Relaxed point defects in Ga3InTe4 (Pm)

Each is one defect in a periodic cell, named by the atoms that it adds and removes. Nearby atoms may have rearranged, and its site needn't be the most stable one. Unless it was free, the lattice is the bulk crystal's, which may come from another functional.

One In vacancy (Ga27In8Te36, charge -1), relaxed in r2SCAN+rVV10:
71
Lattice="2.8685 0 -10.3645 0 -12.4016 0 -17.8332 0 0.1147" pbc="T T T"
In 0.153 -2.06 -9.555
In 0.173 -10.306 -9.51
In 0.135 -6.221 -9.498
Ga -8.887 -8.24 -9.422
Ga -8.825 -4.077 -9.445
Ga -8.96 -12.352 -9.328
Te -7.366 -6.174 -8.573
Te 1.784 -12.4 -8.489
Te -7.4 -10.316 -8.514
Te -7.377 -1.992 -8.55
Te -3.755 -12.389 -8.387
Te -12.619 -10.319 -8.444
Te -3.803 -8.274 -8.372
Te 1.764 -8.249 -8.354
Te -3.793 -4.131 -8.397
Te 1.75 -4.138 -8.449
Ga -2.065 -10.314 -8.178
Te -12.576 -6.191 -8.249
Ga -2.108 -6.208 -8.182
Ga -10.905 -4.104 -8.158
Te -12.636 -2.077 -8.231
Ga -2.077 -2.073 -8.209
Ga -11.024 -12.321 -8.081
Ga -10.963 -8.349 -8.146
Ga -8.318 -6.194 -6.06
Ga 0.632 -0.021 -6.053
Ga -8.358 -10.332 -6.007
Ga 0.584 -4.144 -6.029
Ga -8.327 -2.013 -6.033
Ga 0.564 -8.241 -5.936
Te -1.109 -10.351 -5.691
Te -1.168 -6.184 -5.687
Te -9.978 -4.11 -5.654
Te -1.122 -2.072 -5.73
Te -10.034 -12.392 -5.569
Te -10.007 -8.242 -5.639
Te -13.806 -10.4 -4.686
Te -4.85 -12.382 -4.638
Te -4.892 -8.276 -4.633
Te -4.872 -4.133 -4.64
Te -13.755 -6.181 -4.523
Te -13.853 -2.101 -4.477
Ga -6.59 -6.199 -4.355
Ga -6.57 -2.045 -4.351
Ga -6.604 -10.345 -4.328
Ga -15.443 -8.294 -4.183
Ga -15.539 -4.185 -4.181
Ga -15.573 -0.05 -4.141
Ga -3.895 -12.392 -2.151
Ga -13.343 -10.013 -2.124
Ga -4.001 -8.296 -2.128
Ga -3.952 -4.139 -2.137
Te -7.823 -6.203 -1.959
Ga -12.82 -6.062 -2.014
Te -2.24 -2.093 -1.99
Te -7.815 -10.372 -1.924
Te -2.23 -10.289 -1.948
Te -2.295 -6.257 -1.939
Ga -13.106 -2.085 -1.917
Te -7.771 -2.03 -1.941
Te -16.793 -4.393 -1.81
Te -16.76 -0.015 -1.829
Te -11.342 -8.273 -1.715
Te -11.207 -3.975 -1.706
Te -11.766 -12.172 -1.608
Te -15.751 -8.873 -1.583
In -6.138 -12.391 -0.822
In -6.244 -8.283 -0.819
In -6.209 -4.143 -0.84
In -14.995 -6.274 -0.659
In -15.38 -2.129 -0.703

One In vacancy (Ga27In8Te36, charge -3), relaxed in r2SCAN+rVV10:
71
Lattice="2.8685 0 -10.3645 0 -12.4016 0 -17.8332 0 0.1147" pbc="T T T"
In 0.225 -10.329 -9.526
Ga -8.871 -8.255 -9.523
In 0.194 -6.22 -9.543
Ga -8.805 -4.13 -9.457
In 0.198 -2.031 -9.543
Ga -8.868 0 -9.524
Te -7.391 -10.328 -8.571
Te -7.348 -6.204 -8.542
Te -7.348 -2.058 -8.545
Te -3.751 -12.393 -8.407
Te 1.813 -12.399 -8.415
Te -12.591 -10.328 -8.417
Te -3.75 -8.276 -8.407
Te 1.809 -8.256 -8.418
Te -3.758 -4.133 -8.423
Te 1.773 -4.128 -8.449
Ga -10.924 -12.31 -8.211
Ga -2.028 -10.334 -8.205
Ga -10.925 -8.344 -8.204
Te -12.572 -6.194 -8.245
Ga -2.055 -6.199 -8.224
Ga -10.886 -4.131 -8.172
Te -12.563 -2.065 -8.249
Ga -2.052 -2.065 -8.225
Ga -8.346 -10.329 -6.078
Ga -8.325 -6.222 -6.062
Ga -8.327 -2.039 -6.065
Ga 0.649 -8.252 -5.957
Ga 0.6 -4.135 -6.013
Ga 0.651 -0.012 -5.954
Te -10.009 -12.394 -5.663
Te -1.106 -10.333 -5.719
Te -10.01 -8.265 -5.656
Te -1.139 -6.194 -5.736
Te -1.133 -2.073 -5.736
Te -9.975 -4.132 -5.648
Te -4.87 -12.391 -4.655
Te -4.871 -8.271 -4.654
Te -4.865 -4.134 -4.655
Te -13.856 -6.213 -4.464
Te -13.852 -2.074 -4.47
Te -13.847 -10.344 -4.394
Ga -6.611 -10.332 -4.37
Ga -6.592 -6.201 -4.356
Ga -6.589 -2.063 -4.362
Ga -15.53 -4.141 -4.153
Ga -15.513 -12.352 -4.06
Ga -15.515 -8.336 -4.065
Ga -3.937 -12.389 -2.159
Ga -3.936 -8.279 -2.159
Ga -3.916 -4.132 -2.159
Te -7.815 -10.34 -1.953
Te -2.232 -10.335 -1.981
Te -2.236 -6.22 -1.992
Ga -12.896 -2.054 -1.955
Te -7.792 -2.068 -1.951
Te -2.231 -2.042 -1.991
Ga -12.905 -6.221 -1.948
Te -7.8 -6.217 -1.946
Te -16.789 -4.137 -1.793
Te -11.389 -12.355 -1.728
Te -16.604 -12.268 -1.672
Te -16.614 -8.406 -1.679
Te -11.398 -8.321 -1.727
Te -11.246 -4.141 -1.714
Ga -14.148 -10.342 -1.311
In -6.192 -12.397 -0.854
In -6.191 -8.285 -0.854
In -6.179 -4.145 -0.868
In -15.178 -6.234 -0.713
In -15.167 -2.046 -0.717

One In vacancy (Ga27In8Te36, charge -2, atomic moments summing to 0.6 μB), relaxed in r2SCAN+rVV10:
71
Lattice="2.8685 0 -10.3645 0 -12.4016 0 -17.8332 0 0.1147" pbc="T T T"
In 0.209 -10.331 -9.533
In 0.189 -6.223 -9.542
In 0.186 -2.033 -9.544
Ga -8.82 -8.217 -9.428
Ga -8.779 -4.133 -9.423
Ga -8.817 -0.038 -9.428
Te -12.325 -10.333 -8.802
Te -7.382 -10.328 -8.522
Te -7.289 -6.188 -8.517
Te 1.769 -4.127 -8.452
Te -7.297 -2.074 -8.518
Te -3.758 -12.385 -8.4
Te 1.819 -12.395 -8.44
Te -3.757 -8.283 -8.397
Te 1.815 -8.267 -8.434
Te -3.763 -4.137 -8.426
Ga -2.034 -10.335 -8.197
Te -12.583 -6.183 -8.224
Ga -2.066 -6.206 -8.233
Ga -10.879 -4.13 -8.152
Te -12.578 -2.073 -8.226
Ga -2.07 -2.063 -8.233
Ga -10.865 -12.396 -8.143
Ga -10.87 -8.263 -8.145
Ga -8.345 -10.328 -6.03
Ga 0.616 -8.241 -6.011
Ga -8.313 -6.225 -6.039
Ga 0.579 -4.132 -6.03
Ga -8.316 -2.039 -6.036
Ga 0.619 -0.025 -6.013
Te -1.098 -10.334 -5.713
Te -1.15 -6.193 -5.743
Te -1.15 -2.072 -5.743
Te -10.014 -12.393 -5.603
Te -10.02 -8.266 -5.606
Te -9.965 -4.134 -5.639
Te -4.862 -4.134 -4.658
Te -4.866 -12.384 -4.648
Te -4.863 -8.281 -4.65
Te -13.867 -10.337 -4.47
Te -13.837 -6.178 -4.47
Te -13.828 -2.099 -4.47
Ga -6.603 -10.331 -4.335
Ga -6.572 -6.211 -4.345
Ga -6.571 -2.056 -4.346
Ga -15.508 -12.395 -4.164
Ga -15.514 -8.285 -4.161
Ga -15.553 -4.136 -4.168
Ga -3.942 -12.38 -2.152
Ga -3.94 -8.292 -2.152
Ga -3.918 -4.133 -2.164
Te -2.223 -10.337 -1.979
Te -2.246 -6.231 -1.989
Te -2.242 -2.037 -1.989
Te -7.836 -10.337 -1.937
Ga -12.944 -6.159 -1.937
Te -7.798 -6.227 -1.948
Ga -12.941 -2.116 -1.936
Te -7.792 -2.058 -1.945
Te -16.854 -4.132 -1.813
Te -11.655 -12.262 -1.654
Te -16.473 -12.235 -1.717
Te -16.476 -8.437 -1.711
Te -11.661 -8.417 -1.653
Te -11.213 -4.138 -1.691
Ga -14.174 -10.341 -1.462
In -6.184 -4.145 -0.866
In -6.195 -12.384 -0.842
In -6.192 -8.295 -0.84
In -15.203 -6.168 -0.691
In -15.2 -2.103 -0.692

One Ga vacancy (Ga26In9Te36, charge +1), relaxed in r2SCAN+rVV10:
71
Lattice="2.8685 0 -10.3645 0 -12.4016 0 -17.8332 0 0.1147" pbc="T T T"
In 0.404 -6.053 -9.597
In -0.034 -2.097 -9.518
Ga -8.779 -12.392 -9.416
In -0.135 -9.98 -9.402
Ga -8.84 -8.29 -9.422
Ga -8.823 -4.117 -9.424
Te -2.7 -8.857 -8.577
Te 1.364 -12.218 -8.516
Te -7.319 -10.317 -8.512
Te -7.384 -6.212 -8.527
Te -7.326 -2.072 -8.512
Te 1.851 -8.222 -8.414
Te -3.775 -4.452 -8.399
Te 1.874 -3.943 -8.435
Ga -1.84 -6.292 -8.326
Te -3.809 -0.155 -8.282
Te -12.61 -10.355 -8.232
Te -12.59 -6.18 -8.228
Te -12.598 -2.02 -8.245
Ga -10.868 -12.388 -8.142
Ga -10.92 -8.279 -8.13
Ga -10.905 -4.099 -8.13
Ga -2.249 -2.225 -8.147
Ga 0.615 -4.101 -6.071
Ga 0.419 -12.354 -6.024
Ga -8.322 -10.331 -6.022
Ga 0.604 -8.284 -6.029
Ga -8.349 -6.19 -6.024
Ga -8.309 -2.054 -6.011
Te -1.045 -6.198 -5.776
Te -1.159 -2.118 -5.684
Te -9.996 -12.397 -5.625
Te -1.088 -10.259 -5.585
Te -10.008 -8.27 -5.625
Te -10.007 -4.113 -5.623
Te -4.901 -8.266 -4.83
Te -4.911 -4.134 -4.678
Te -4.872 -0.006 -4.611
Te -13.871 -10.342 -4.493
Te -13.835 -6.19 -4.483
Te -13.867 -2.043 -4.506
Ga -6.561 -10.35 -4.329
Ga -6.585 -6.218 -4.34
Ga -6.582 -2.062 -4.285
Ga -15.612 -12.395 -4.19
Ga -15.545 -4.128 -4.168
Ga -15.536 -8.262 -4.132
Ga -3.967 -8.181 -2.344
Ga -3.973 -4.13 -2.187
Ga -4.077 -12.4 -2.069
Te -2.237 -6.162 -2.075
Ga -12.971 -10.357 -1.972
Ga -12.955 -6.2 -1.965
Ga -12.963 -2.042 -1.987
Te -7.775 -10.357 -1.934
Te -7.834 -6.234 -1.942
Te -7.797 -2.106 -1.903
Te -2.345 -2.037 -1.939
Te -16.823 -12.392 -1.789
Te -2.434 -10.295 -1.836
Te -16.79 -8.262 -1.766
Te -16.779 -4.123 -1.785
Te -11.27 -12.399 -1.7
Te -11.306 -8.281 -1.7
Te -11.297 -4.118 -1.704
In -6.154 -8.272 -0.952
In -6.202 -4.195 -0.828
In -15.212 -10.35 -0.677
In -15.196 -6.195 -0.673
In -15.202 -2.036 -0.691
In -6.275 -0.036 -0.657

One Ga vacancy (Ga26In9Te36, charge -1), relaxed in r2SCAN+rVV10:
71
Lattice="2.8685 0 -10.3645 0 -12.4016 0 -17.8332 0 0.1147" pbc="T T T"
In 0.156 -10.332 -9.53
In 0.142 -6.225 -9.532
In 0.14 -2.042 -9.538
Ga -8.817 -4.131 -9.399
Ga -8.817 -8.198 -9.348
Ga -8.814 -0.063 -9.347
Te -12.27 -10.333 -8.847
Te -7.401 -10.332 -8.478
Te -7.305 -6.168 -8.483
Te 1.734 -4.133 -8.455
Te -7.303 -2.096 -8.484
Te -3.792 -12.391 -8.373
Te 1.775 -12.395 -8.449
Te -3.789 -8.279 -8.373
Te 1.775 -8.274 -8.437
Te -3.789 -4.136 -8.402
Ga -2.076 -10.337 -8.183
Te -12.625 -6.184 -8.206
Ga -2.098 -6.206 -8.205
Te -12.621 -2.077 -8.209
Ga -2.101 -2.063 -8.212
Ga -10.88 -8.219 -8.104
Ga -10.91 -4.132 -8.117
Ga -10.876 -0.04 -8.101
Ga -8.384 -10.332 -5.987
Ga 0.572 -8.239 -6.029
Ga -8.344 -6.221 -6.001
Ga 0.557 -4.13 -6.035
Ga -8.345 -2.046 -6.001
Ga 0.579 -0.028 -6.034
Te -1.12 -10.336 -5.702
Te -1.168 -6.189 -5.719
Te -1.17 -2.072 -5.727
Te -10.056 -12.4 -5.572
Te -10.06 -8.265 -5.577
Te -10.003 -4.134 -5.606
Te -4.909 -12.383 -4.634
Te -4.907 -8.285 -4.632
Te -4.898 -4.134 -4.636
Te -13.898 -10.331 -4.497
Te -13.843 -6.169 -4.457
Te -13.836 -2.104 -4.458
Ga -6.641 -10.333 -4.303
Ga -6.602 -6.212 -4.314
Ga -6.602 -2.057 -4.315
Ga -15.545 -8.257 -4.204
Ga -15.582 -4.135 -4.172
Ga -15.538 -0.014 -4.21
Ga -3.989 -12.375 -2.14
Ga -3.987 -8.298 -2.137
Ga -3.959 -4.134 -2.145
Te -2.265 -10.338 -1.967
Te -2.293 -6.237 -1.975
Te -2.291 -2.035 -1.979
Te -7.875 -10.335 -1.91
Te -7.828 -6.22 -1.921
Ga -12.999 -6.124 -1.912
Ga -12.997 -2.151 -1.914
Te -7.825 -2.053 -1.921
Te -16.91 -4.135 -1.818
Te -16.478 -12.245 -1.737
Te -16.486 -8.429 -1.73
Te -11.235 -4.137 -1.667
Te -11.718 -12.268 -1.586
Te -11.718 -8.408 -1.585
In -14.136 -10.336 -1.405
In -6.228 -12.38 -0.815
In -6.228 -8.293 -0.814
In -6.217 -4.137 -0.841
In -15.255 -6.137 -0.669
In -15.253 -2.137 -0.672

One Ga vacancy (Ga26In9Te36, charge -3), relaxed in r2SCAN+rVV10:
71
Lattice="2.8685 0 -10.3645 0 -12.4016 0 -17.8332 0 0.1147" pbc="T T T"
In 0.128 -6.262 -9.514
In 0.136 -2.005 -9.513
Ga -8.809 -12.4 -9.416
Ga -8.807 -8.26 -9.413
Ga -8.839 -4.128 -9.411
In -0.77 -10.331 -9.175
Te 1.707 -12.299 -8.565
Te 1.705 -8.37 -8.571
Te -7.334 -10.333 -8.523
Te -7.346 -6.183 -8.527
Te 1.749 -4.137 -8.482
Te -7.344 -2.073 -8.532
Te -3.747 -4.131 -8.369
Te -3.818 -8.237 -8.344
Te -3.804 -0.024 -8.347
Te -12.609 -10.337 -8.241
Ga -2.137 -6.264 -8.209
Te -12.621 -6.22 -8.239
Te -12.62 -2.052 -8.24
Ga -2.131 -2.002 -8.213
Ga -10.891 -12.398 -8.136
Ga -10.893 -8.273 -8.139
Ga -10.924 -4.135 -8.143
Ga 0.599 -12.324 -6.171
Ga 0.602 -8.337 -6.174
Ga 0.579 -4.131 -6.087
Ga -8.265 -10.332 -5.986
Ga -8.271 -6.195 -5.993
Ga -8.27 -2.073 -5.997
Te -1.091 -10.329 -5.935
Te -1.068 -6.22 -5.733
Te -1.069 -2.042 -5.736
Te -9.983 -8.265 -5.636
Te -9.99 -4.135 -5.642
Te -9.975 0 -5.634
Te -4.854 -8.272 -4.639
Te -4.867 -4.139 -4.643
Te -4.847 -0.005 -4.644
Te -13.801 -10.337 -4.483
Te -13.802 -6.2 -4.485
Te -13.804 -2.07 -4.482
Ga -6.525 -10.341 -4.287
Ga -15.573 -8.271 -4.272
Ga -6.541 -6.222 -4.285
Ga -6.538 -2.054 -4.291
Ga -15.576 0.001 -4.268
Ga -15.542 -4.135 -4.232
Ga -3.896 -12.316 -2.123
Ga -3.897 -8.368 -2.12
Ga -3.956 -4.137 -2.125
Ga -12.966 -10.337 -1.971
Te -2.2 -10.343 -1.999
Ga -12.948 -6.203 -1.974
Te -2.293 -6.205 -1.972
Ga -12.946 -2.069 -1.972
Te -2.287 -2.074 -1.971
Te -7.721 -10.338 -1.907
Te -7.739 -6.244 -1.915
Te -7.734 -2.037 -1.922
Te -16.78 -8.268 -1.833
Te -16.754 -4.14 -1.807
Te -16.78 -0.013 -1.827
Te -11.275 -12.397 -1.691
Te -11.277 -8.276 -1.689
Te -11.271 -4.136 -1.685
In -6.191 -4.141 -0.797
In -6.082 -12.366 -0.688
In -15.223 -10.341 -0.702
In -6.081 -8.317 -0.682
In -15.193 -6.227 -0.693
In -15.191 -2.057 -0.692

One Ga vacancy (Ga26In9Te36, charge -2, atomic moments summing to 0.6 μB), relaxed in r2SCAN+rVV10:
71
Lattice="2.8685 0 -10.3645 0 -12.4016 0 -17.8332 0 0.1147" pbc="T T T"
In 0.168 -10.332 -9.531
In 0.145 -6.222 -9.536
In 0.145 -2.039 -9.539
Ga -8.836 -8.211 -9.402
Ga -8.819 -4.13 -9.402
Ga -8.831 -0.046 -9.406
Te -12.422 -10.332 -8.652
Te 1.784 -12.398 -8.451
Te -7.41 -10.33 -8.491
Te -7.333 -6.177 -8.472
Te 1.736 -4.131 -8.452
Te -7.331 -2.084 -8.474
Te -3.79 -12.391 -8.37
Te -3.786 -8.282 -8.372
Te 1.779 -8.267 -8.444
Te -3.795 -4.136 -8.396
Ga -2.067 -10.338 -8.183
Te -12.61 -6.191 -8.22
Ga -2.098 -6.202 -8.204
Te -12.612 -2.066 -8.226
Ga -2.1 -2.067 -8.209
Ga -10.893 -12.391 -8.131
Ga -10.898 -8.27 -8.128
Ga -10.918 -4.128 -8.134
Ga -8.391 -10.33 -6.003
Ga 0.6 -8.24 -6.012
Ga -8.359 -6.217 -5.997
Ga 0.566 -4.131 -6.022
Ga -8.36 -2.043 -5.998
Ga 0.602 -0.027 -6.017
Te -1.114 -10.335 -5.707
Te -1.161 -6.192 -5.723
Te -1.165 -2.073 -5.727
Te -10.059 -12.397 -5.588
Te -10.059 -8.263 -5.587
Te -10.021 -4.13 -5.614
Te -4.916 -12.388 -4.629
Te -4.918 -8.281 -4.628
Te -4.91 -4.133 -4.629
Te -13.893 -10.339 -4.54
Te -13.851 -6.187 -4.451
Te -13.846 -2.091 -4.454
Ga -6.65 -10.334 -4.309
Ga -6.618 -6.206 -4.306
Ga -6.618 -2.06 -4.307
Ga -15.535 -12.387 -4.165
Ga -15.536 -8.293 -4.161
Ga -15.563 -4.137 -4.16
Ga -3.985 -12.384 -2.137
Ga -3.983 -8.288 -2.136
Ga -3.952 -4.133 -2.14
Te -2.273 -10.338 -1.976
Te -2.282 -6.23 -1.98
Te -2.28 -2.038 -1.981
Te -7.866 -10.339 -1.905
Ga -12.968 -6.168 -1.914
Te -7.837 -6.22 -1.91
Ga -12.964 -2.104 -1.916
Te -7.829 -2.061 -1.906
Te -16.867 -4.136 -1.806
Te -16.584 -12.274 -1.742
Te -16.587 -8.398 -1.737
Te -11.256 -4.136 -1.666
Te -11.548 -12.325 -1.638
Te -11.558 -8.352 -1.633
In -14.138 -10.341 -1.368
In -6.229 -12.388 -0.812
In -6.229 -8.29 -0.814
In -6.213 -4.144 -0.835
In -15.24 -6.188 -0.689
In -15.237 -2.086 -0.694

One Te vacancy (Ga27In9Te35, charge +2), relaxed in r2SCAN+rVV10:
71
Lattice="2.8685 0 -10.3645 0 -12.4016 0 -17.8332 0 0.1147" pbc="T T T"
In -0.223 -10.055 -9.714
In -0.235 -2.34 -9.71
In 0.138 -6.195 -9.531
Ga -8.791 0 -9.458
Ga -8.816 -8.249 -9.448
Ga -8.816 -4.146 -9.445
Te -7.352 -10.319 -8.539
Te 1.702 -8.39 -8.486
Te -7.338 -6.198 -8.521
Te 1.695 -3.999 -8.48
Te -7.349 -2.081 -8.531
Te -3.924 0 -8.37
Te -12.596 -10.356 -8.298
Te -3.8 -8.261 -8.33
Te -12.619 -6.201 -8.271
Te -3.804 -4.146 -8.323
Te -12.599 -2.042 -8.303
Ga -10.898 -8.261 -8.161
Ga -2.084 -6.202 -8.152
Ga -10.899 -4.137 -8.158
Ga -10.866 0.001 -8.173
Ga -2.226 -10.41 -8.063
Ga -2.236 -1.996 -8.056
Ga -8.33 -10.321 -6.037
Ga 0.628 -8.271 -6.026
Ga -8.325 -6.199 -6.02
Ga 0.619 -4.136 -6.023
Ga -8.332 -2.074 -6.032
Te -10.001 -12.397 -5.653
Te -1.086 -6.207 -5.692
Te -1.193 -10.282 -5.621
Te -10.016 -8.261 -5.648
Te -10.014 -4.137 -5.643
Te -1.202 -2.124 -5.615
Ga 0.404 -0.006 -5.493
Te -4.874 -8.265 -4.604
Te -4.868 -4.132 -4.601
Te -4.91 0 -4.648
Te -13.718 -10.301 -4.549
Te -13.801 -6.206 -4.52
Te -13.719 -2.12 -4.546
Ga -6.605 -10.323 -4.33
Ga -6.589 -6.197 -4.31
Ga -6.605 -2.078 -4.327
Ga -15.486 -8.278 -4.188
Ga -15.494 -4.139 -4.186
Ga -15.277 -0.008 -4.212
Ga -3.997 -12.398 -2.169
Ga -3.927 -8.264 -2.137
Ga -3.925 -4.134 -2.131
Te -2.239 -10.379 -1.987
Ga -12.861 -10.333 -2.008
Ga -12.917 -6.205 -1.998
Te -2.241 -6.201 -1.959
Ga -12.862 -2.077 -2.005
Te -2.241 -2.017 -1.976
Te -7.802 -10.313 -1.919
Te -7.735 -6.205 -1.88
Te -7.798 -2.093 -1.914
Te -16.67 -0.002 -1.92
Te -16.737 -8.282 -1.828
Te -16.742 -4.132 -1.825
Te -11.228 -8.25 -1.715
Te -11.229 -4.16 -1.713
Te -11.209 -0.004 -1.729
In -6.18 -8.294 -0.78
In -6.179 -4.117 -0.774
In -6.236 -0.001 -0.829
In -15.105 -10.32 -0.727
In -15.151 -6.207 -0.704
In -15.109 -2.094 -0.73

One Te vacancy (Ga27In9Te35, charge -2), relaxed in r2SCAN+rVV10:
71
Lattice="2.8685 0 -10.3645 0 -12.4016 0 -17.8332 0 0.1147" pbc="T T T"
In 0.384 -1.613 -9.716
In 0.235 -6.246 -9.545
Ga -8.843 -12.397 -9.396
Ga -8.891 -8.262 -9.392
Ga -8.887 -4.139 -9.402
In 0.399 -11.154 -9.074
Te 1.766 -3.984 -8.612
Te -7.394 -10.314 -8.493
Te -7.404 -6.206 -8.496
Te -7.397 -2.087 -8.504
Ga -1.943 -2.065 -8.454
Te 1.684 -8.469 -8.419
Te -3.682 -8.297 -8.37
Te -3.737 -4.152 -8.411
Te -3.809 -0.043 -8.367
Te -12.669 -10.37 -8.216
Te -12.682 -6.204 -8.226
Ga -2.026 -6.191 -8.237
Te -12.652 -2.048 -8.239
Ga -1.97 -10.419 -8.116
Ga -10.978 -8.276 -8.112
Ga -10.963 -4.145 -8.106
Ga -10.926 0 -8.119
Ga 0.68 -12.005 -6.403
Ga 0.649 -3.971 -6.172
Ga -8.342 -10.326 -5.973
Ga 0.511 -8.271 -6.022
Ga -8.343 -6.232 -5.974
Ga -8.334 -2.078 -5.98
Te -0.964 -1.881 -5.931
Te -1.041 -6.066 -5.759
Te -10.066 -8.276 -5.609
Te -10.031 -4.151 -5.602
Te -10.027 -0.006 -5.609
Te -1.263 -10.21 -5.508
Te -4.926 -4.181 -4.689
Te -4.863 -8.306 -4.607
Te -4.907 -0.005 -4.65
Te -13.835 -6.186 -4.477
Te -13.803 -2.008 -4.493
Te -13.776 -10.268 -4.449
Ga -15.631 -12.323 -4.319
Ga -6.587 -10.343 -4.292
Ga -6.585 -6.257 -4.297
Ga -15.523 -4.077 -4.266
Ga -6.578 -2.088 -4.301
Ga -15.573 -8.262 -4.198
Ga -3.947 -4.171 -2.19
Te -2.29 -2.126 -2.196
Ga -3.94 -0.034 -2.153
Ga -3.929 -8.361 -2.073
Te -2.278 -6.253 -2.008
Ga -12.989 -6.192 -1.959
Ga -12.987 -2.042 -1.979
Te -7.786 -10.358 -1.904
Ga -12.974 -10.326 -1.943
Te -7.805 -6.227 -1.916
Te -16.779 -4.132 -1.858
Te -7.782 -2.093 -1.915
Te -16.797 -8.28 -1.772
Te -16.817 -0.001 -1.802
Te -11.293 -12.394 -1.659
Te -2.298 -10.409 -1.716
Te -11.32 -4.123 -1.666
Te -11.308 -8.254 -1.648
In -6.182 -8.282 -0.798
In -6.156 -4.161 -0.826
In -6.152 -0.032 -0.767
In -15.228 -10.369 -0.673
In -15.236 -6.199 -0.681
In -15.234 -2.05 -0.7

One Te vacancy (Ga27In9Te35, charge -4), loosely relaxed in r2SCAN+rVV10:
71
Lattice="2.8685 0 -10.3645 0 -12.4016 0 -17.8332 0 0.1147" pbc="T T T"
In 0.225 -10.334 -9.478
Ga -8.867 -8.24 -9.493
In 0.189 -6.242 -9.488
In 0.19 -2.023 -9.496
Ga -8.861 -0.002 -9.511
Ga -8.869 -4.123 -9.405
Te -7.412 -10.323 -8.518
Te -7.39 -6.178 -8.48
Te -7.39 -2.067 -8.485
Te -3.751 -12.399 -8.367
Te 1.816 -12.4 -8.41
Te -12.578 -10.326 -8.364
Te -3.751 -8.279 -8.368
Te 1.817 -8.27 -8.407
Te -3.757 -4.138 -8.362
Te 1.757 -4.13 -8.418
Ga -10.909 -12.367 -8.181
Ga -10.915 -8.285 -8.165
Te -12.616 -6.2 -8.233
Te -12.611 -2.053 -8.234
Ga -2.014 -10.34 -8.131
Ga -2.046 -6.209 -8.14
Ga -10.945 -4.127 -8.13
Ga -2.045 -2.069 -8.148
Ga -8.367 -10.323 -6.023
Ga -8.368 -6.19 -5.996
Ga 0.596 -4.141 -5.954
Ga -8.373 -2.06 -6.002
Ga 0.757 -12.372 -5.802
Ga 0.761 -8.303 -5.798
Te -1.157 -10.337 -5.659
Te -1.119 -6.208 -5.673
Te -1.118 -2.075 -5.68
Te -10.043 -12.387 -5.631
Te -10.044 -8.259 -5.618
Te -10.053 -4.127 -5.597
Te -4.916 -8.26 -4.627
Te -4.915 -4.13 -4.618
Te -4.917 -0.012 -4.625
Te -13.865 -6.24 -4.475
Te -13.87 -2.038 -4.477
Ga -6.625 -10.337 -4.325
Ga -6.63 -6.19 -4.298
Ga -6.639 -2.077 -4.299
Ga -15.464 -4.141 -4.161
Ga -15.265 -8.733 -3.953
Ga -15.278 -11.949 -3.947
Ga -13.134 -10.354 -3.531
Ga -3.956 -8.266 -2.132
Ga -3.971 -4.135 -2.115
Ga -3.965 -0.013 -2.129
Te -2.3 -10.343 -1.961
Ga -12.985 -6.294 -1.981
Te -2.277 -6.193 -1.957
Te -2.279 -2.078 -1.96
Ga -12.975 -1.974 -1.987
Te -7.804 -10.332 -1.903
Te -7.823 -6.206 -1.892
Te -7.839 -2.078 -1.89
Te -16.752 -4.13 -1.79
Te -16.951 -12.389 -1.713
Te -11.315 -12.373 -1.708
Te -16.962 -8.277 -1.732
Te -11.339 -8.299 -1.689
Te -11.407 -4.135 -1.656
In -14.871 -10.329 -1.115
In -6.19 -8.264 -0.801
In -6.206 -4.135 -0.799
In -6.203 -0.018 -0.804
In -15.258 -6.307 -0.73
In -15.243 -1.962 -0.727

One Te vacancy (Ga27In9Te35, charge +1, atomic moments summing to 0.6 μB), loosely relaxed in r2SCAN+rVV10:
71
Lattice="2.8685 0 -10.3645 0 -12.4016 0 -17.8332 0 0.1147" pbc="T T T"
Ga -8.824 -8.262 -9.451
In 0.157 -6.214 -9.52
Ga -8.819 -4.142 -9.453
Ga -8.781 -0.001 -9.464
In 0.128 -10.807 -9.419
In 0.135 -1.574 -9.412
Te -7.346 -10.322 -8.538
Te 1.642 -8.49 -8.481
Te -7.347 -6.206 -8.536
Te 1.616 -3.917 -8.479
Te -7.345 -2.084 -8.538
Te -12.597 -10.371 -8.324
Te -3.77 -8.262 -8.348
Te -12.635 -6.201 -8.272
Te -3.75 -4.136 -8.343
Te -12.596 -2.043 -8.332
Te -3.904 0.001 -8.345
Ga -10.916 -8.265 -8.171
Ga -10.908 -4.146 -8.173
Ga -10.861 -0.007 -8.185
Ga -2.153 -10.391 -8.129
Ga -2.068 -6.21 -8.14
Ga -2.151 -2.006 -8.118
Ga -8.317 -10.321 -6.028
Ga 0.59 -8.309 -6.038
Ga -8.302 -6.196 -6.017
Ga 0.574 -4.104 -6.034
Ga -8.315 -2.079 -6.027
Ga 0.443 -0.002 -5.803
Te -10.012 -8.259 -5.662
Te -1.089 -6.214 -5.671
Te -10.013 -4.139 -5.66
Te -9.992 0 -5.665
Te -1.195 -10.318 -5.614
Te -1.201 -2.086 -5.606
Te -4.911 -12.397 -4.628
Te -13.73 -10.297 -4.575
Te -4.858 -8.271 -4.585
Te -4.845 -4.124 -4.588
Te -13.735 -2.12 -4.58
Te -13.819 -6.205 -4.525
Ga -6.594 -10.313 -4.31
Ga -6.558 -6.195 -4.302
Ga -6.587 -2.088 -4.312
Ga -15.332 -0.006 -4.311
Ga -15.516 -8.281 -4.21
Ga -15.523 -4.136 -4.214
Ga -4.007 -12.395 -2.139
Ga -3.961 -8.278 -2.062
Ga -3.955 -4.117 -2.062
Te -16.705 -12.4 -1.999
Ga -12.895 -10.341 -2.032
Ga -12.938 -6.196 -2.006
Ga -12.896 -2.063 -2.038
Te -2.303 -10.371 -1.867
Te -7.828 -10.324 -1.923
Te -7.806 -6.199 -1.918
Te -2.274 -6.199 -1.944
Te -7.82 -2.079 -1.922
Te -2.302 -2.021 -1.863
Te -16.754 -8.276 -1.83
Te -16.757 -4.131 -1.832
Te -11.261 -8.257 -1.721
Te -11.255 -4.143 -1.724
Te -11.228 -0.003 -1.738
In -15.148 -10.347 -0.766
In -6.23 -8.273 -0.797
In -6.222 -4.134 -0.797
In -15.149 -2.062 -0.773
In -6.25 0.001 -0.798
In -15.175 -6.203 -0.71
